Relaxed structures from a DFT study of the ligand transfer F* + SiCl3(CH3) → Cl* + SiFCl2(CH3), which hands Cl to a top Si atom (originally bonded to 3 O and 1 F) on α-cristobalite SiO2(101) with 4.9 F per nm²

They can include metastable forms and reference structures, such as a clean host or a free molecule. Learned potentials proposed many of the starting structures, and made any amorphous part.

A slab (CCl3F8H11O56Si33), relaxed in r2SCAN+rVV10 with the first 40 atoms held:
112
Lattice="12.8567 0 0 -2.0524 12.6918 0 0 0 25" pbc="T T F"
H 7.08 2.814 6
H 3.353 5.987 6
H -0.375 9.16 6
H 8.755 12.333 6
H 1.73 0.184 6.474
H 10.859 3.357 6.474
H 7.132 6.53 6.474
H 3.405 9.703 6.474
O 5.86 1.102 7.332
O 2.133 4.275 7.332
O 11.262 7.448 7.332
O 7.535 10.621 7.332
Si 6.589 2.542 7.355
Si 2.862 5.715 7.355
Si -0.866 8.888 7.355
Si 8.264 12.061 7.355
Si 2.254 0.295 7.843
O 9.267 0.518 7.774
Si 11.383 3.467 7.843
O 5.539 3.691 7.774
Si 7.656 6.64 7.843
O 1.812 6.864 7.774
Si 3.929 9.813 7.843
O 10.941 10.037 7.774
O 0 2.816 7.898
O 9.129 5.989 7.898
O 5.402 9.162 7.898
O 1.675 12.335 7.898
Si 5.232 0.017 8.345
O 2.383 1.84 8.29
Si 1.505 3.19 8.345
O 11.512 5.013 8.29
Si 10.634 6.363 8.345
O 7.785 8.186 8.29
Si 6.907 9.536 8.345
O 4.058 11.358 8.29
O 7.806 2.577 8.414
O 4.078 5.75 8.414
O 0.351 8.923 8.414
O 9.481 12.096 8.414
Si 9.104 1.719 8.844
Si 5.376 4.892 8.844
Si 1.649 8.064 8.846
Si 10.778 11.237 8.846
O 10.407 2.674 8.866
O 6.681 5.846 8.866
O 2.953 9.02 8.865
O -0.775 12.193 8.865
O 5.261 0.646 9.833
O 1.533 3.818 9.833
O 10.668 6.994 9.832
O 6.939 10.166 9.833
O 8.901 1.124 10.329
O 5.176 4.3 10.331
O 1.45 7.473 10.332
O 10.576 10.643 10.331
Si 4.704 0.371 11.322
O 0.241 2.11 11.327
Si 0.985 3.544 11.326
O 9.376 5.278 11.31
Si 10.114 6.716 11.321
O 5.644 8.445 11.306
Si 6.381 9.884 11.32
O 1.908 11.628 11.315
O 3.659 1.526 11.734
O -0.059 4.703 11.738
O 9.064 7.87 11.73
O 5.335 11.039 11.733
Si 9.512 1.272 11.819
Si 5.787 4.447 11.82
Si 2.057 7.629 11.824
Si -1.672 10.795 11.822
O 10.983 0.614 11.884
O 7.262 3.796 11.889
O 3.528 6.972 11.893
O -0.202 10.134 11.892
O 9.659 2.826 12.236
O 5.923 5.999 12.249
O 2.202 9.183 12.238
O -1.527 12.348 12.24
Si 12.489 0.991 12.311
Si 8.773 4.164 12.302
Si 5.036 7.339 12.308
Si 1.305 10.514 12.309
O 5.921 0.405 12.382
O 2.204 3.585 12.38
O 11.323 6.753 12.387
O 7.592 9.921 12.385
O 8.527 0.499 12.829
Si 3.502 2.731 12.801
O 4.822 3.651 12.83
Si -0.226 5.908 12.8
O 1.068 6.86 12.832
Si 8.899 9.074 12.793
O 10.199 10.02 12.833
Si 5.173 12.247 12.793
F 12.517 1.551 13.779
F 8.815 4.733 13.769
F 5.106 7.929 13.766
F 1.341 11.083 13.773
F 3.296 2.137 14.234
F -0.432 5.322 14.237
F 8.689 8.479 14.228
F 4.967 11.662 14.232
H 6.294 4.446 15.005
Cl 3.113 5.559 15.103
H 6.435 6.199 15.272
C 6.233 5.24 15.75
H 6.996 5.06 16.508
Si 4.566 5.238 16.52
Cl 4.184 3.445 17.401
Cl 4.4 6.711 17.913

A slab (CCl3F8H11O56Si33), relaxed in r2SCAN+rVV10 with the first 40 atoms held:
112
Lattice="12.8567 0 0 -2.0524 12.6918 0 0 0 25" pbc="T T F"
H 7.08 2.814 6
H 3.353 5.987 6
H -0.375 9.16 6
H 8.755 12.333 6
H 1.73 0.184 6.474
H 10.859 3.357 6.474
H 7.132 6.53 6.474
H 3.405 9.703 6.474
O 5.86 1.102 7.332
O 2.133 4.275 7.332
O 11.262 7.448 7.332
O 7.535 10.621 7.332
Si 6.589 2.542 7.355
Si 2.862 5.715 7.355
Si -0.866 8.888 7.355
Si 8.264 12.061 7.355
Si 2.254 0.295 7.843
O 9.267 0.518 7.774
Si 11.383 3.467 7.843
O 5.539 3.691 7.774
Si 7.656 6.64 7.843
O 1.812 6.864 7.774
Si 3.929 9.813 7.843
O 10.941 10.037 7.774
O 0 2.816 7.898
O 9.129 5.989 7.898
O 5.402 9.162 7.898
O 1.675 12.335 7.898
Si 5.232 0.017 8.345
O 2.383 1.84 8.29
Si 1.505 3.19 8.345
O 11.512 5.013 8.29
Si 10.634 6.363 8.345
O 7.785 8.186 8.29
Si 6.907 9.536 8.345
O 4.058 11.358 8.29
O 7.806 2.577 8.414
O 4.078 5.75 8.414
O 0.351 8.923 8.414
O 9.481 12.096 8.414
Si 9.103 1.719 8.846
Si 5.377 4.892 8.846
Si 1.649 8.065 8.845
Si 10.778 11.238 8.845
O 10.408 2.673 8.865
O 6.68 5.848 8.865
O 2.953 9.02 8.866
O -0.774 12.192 8.865
O 5.264 0.643 9.834
O 1.534 3.816 9.835
O 10.661 6.989 9.834
O 6.936 10.166 9.833
O 8.9 1.126 10.331
O 5.178 4.3 10.331
O 1.446 7.472 10.33
O 10.577 10.643 10.33
Si 4.697 0.368 11.319
O 0.218 2.108 11.307
Si 0.965 3.541 11.319
O 9.358 5.274 11.312
Si 10.099 6.711 11.322
O 5.624 8.455 11.302
Si 6.37 9.888 11.318
O 1.886 11.632 11.306
O 3.66 1.536 11.72
O -0.074 4.705 11.723
O 9.055 7.871 11.73
O 5.323 11.044 11.726
Si 9.5 1.275 11.826
Si 5.776 4.459 11.827
Si 2.048 7.626 11.822
Si -1.682 10.796 11.824
O 10.971 0.615 11.899
O 7.243 3.794 11.909
O 3.517 6.965 11.898
O -0.214 10.133 11.906
O 9.64 2.827 12.25
O 5.923 6.014 12.238
O 2.192 9.182 12.235
O -1.535 12.351 12.236
Si 12.48 0.994 12.307
Si 8.754 4.167 12.317
Si 5.027 7.345 12.306
Si 1.297 10.515 12.304
O 5.898 0.387 12.394
O 2.17 3.569 12.392
O 11.31 6.75 12.387
O 7.579 9.919 12.386
O 8.517 0.488 12.825
Si 3.489 2.737 12.787
O 4.771 3.7 12.826
Si -0.238 5.905 12.793
O 1.059 6.855 12.83
Si 8.887 9.074 12.795
O 10.183 10.025 12.83
Si 5.161 12.243 12.797
F 12.533 1.565 13.77
F 8.811 4.754 13.774
F 5.07 7.927 13.766
F 1.353 11.091 13.769
F 3.293 2.127 14.22
F -0.438 5.31 14.228
F 8.686 8.485 14.232
F 4.963 11.63 14.227
Cl 6.859 2.261 15.15
H 4.19 0.276 15.62
H 3.483 12.053 16.33
C 4.832 0.179 16.495
Si 5.744 1.742 16.795
Cl 4.48 3.29 17.192
H 2.16 12.635 17.363
Cl 7.028 1.545 18.366

A slab (CCl3F8H11O56Si33), relaxed in r2SCAN+rVV10 with the first 40 atoms held:
112
Lattice="12.8567 0 0 -2.0524 12.6918 0 0 0 25" pbc="T T F"
H 7.08 2.814 6
H 3.353 5.987 6
H -0.375 9.16 6
H 8.755 12.333 6
H 1.73 0.184 6.474
H 10.859 3.357 6.474
H 7.132 6.53 6.474
H 3.405 9.703 6.474
O 5.86 1.102 7.332
O 2.133 4.275 7.332
O 11.262 7.448 7.332
O 7.535 10.621 7.332
Si 6.589 2.542 7.355
Si 2.862 5.715 7.355
Si -0.866 8.888 7.355
Si 8.264 12.061 7.355
Si 2.254 0.295 7.843
O 9.267 0.518 7.774
Si 11.383 3.467 7.843
O 5.539 3.691 7.774
Si 7.656 6.64 7.843
O 1.812 6.864 7.774
Si 3.929 9.813 7.843
O 10.941 10.037 7.774
O 0 2.816 7.898
O 9.129 5.989 7.898
O 5.402 9.162 7.898
O 1.675 12.335 7.898
Si 5.232 0.017 8.345
O 2.383 1.84 8.29
Si 1.505 3.19 8.345
O 11.512 5.013 8.29
Si 10.634 6.363 8.345
O 7.785 8.186 8.29
Si 6.907 9.536 8.345
O 4.058 11.358 8.29
O 7.806 2.577 8.414
O 4.078 5.75 8.414
O 0.351 8.923 8.414
O 9.481 12.096 8.414
Si 9.104 1.719 8.846
Si 5.377 4.892 8.844
Si 1.649 8.065 8.845
Si 10.778 11.238 8.845
O 10.409 2.673 8.865
O 6.68 5.847 8.865
O 2.953 9.019 8.866
O -0.774 12.192 8.866
O 5.257 0.645 9.835
O 1.537 3.814 9.836
O 10.664 6.991 9.834
O 6.939 10.164 9.833
O 8.901 1.133 10.334
O 5.178 4.294 10.326
O 1.443 7.472 10.331
O 10.574 10.642 10.329
Si 4.7 0.351 11.32
O 0.229 2.09 11.297
Si 0.972 3.525 11.319
O 9.376 5.255 11.297
Si 10.106 6.697 11.319
O 5.633 8.44 11.295
Si 6.376 9.874 11.317
O 1.907 11.605 11.295
O 3.648 1.497 11.748
O -0.073 4.681 11.733
O 9.055 7.848 11.736
O 5.325 11.024 11.728
Si 9.501 1.272 11.83
Si 5.782 4.447 11.819
Si 2.048 7.615 11.824
Si -1.681 10.786 11.823
O 10.973 0.613 11.899
O 7.253 3.794 11.893
O 3.519 6.957 11.891
O -0.209 10.129 11.897
O 5.921 6.001 12.232
O -1.539 12.339 12.248
Si 12.483 0.986 12.304
O 9.639 2.819 12.271
Si 8.761 4.165 12.315
Si 5.029 7.333 12.298
O 2.188 9.166 12.253
Si 1.301 10.504 12.303
O 5.909 0.38 12.386
O 2.175 3.55 12.394
O 11.316 6.736 12.386
O 7.584 9.903 12.385
O 8.521 0.472 12.824
Si 3.494 2.717 12.793
O 4.785 3.668 12.811
Si -0.235 5.888 12.794
O 1.066 6.831 12.829
Si 8.892 9.056 12.795
O 10.191 10.004 12.826
Si 5.164 12.226 12.794
F 12.537 1.572 13.763
F 8.819 4.785 13.758
F 5.072 7.917 13.758
F 1.347 11.096 13.76
F 3.31 2.151 14.247
F -0.435 5.3 14.233
F 8.691 8.475 14.235
F 4.963 11.631 14.229
Cl 7.076 2.305 15.096
Cl 5.761 5.299 15.659
Si 6.323 3.547 16.543
H 4.126 2.506 16.652
C 4.906 2.736 17.379
H 5.237 1.807 17.844
Cl 7.826 3.954 17.854
H 4.494 3.389 18.149
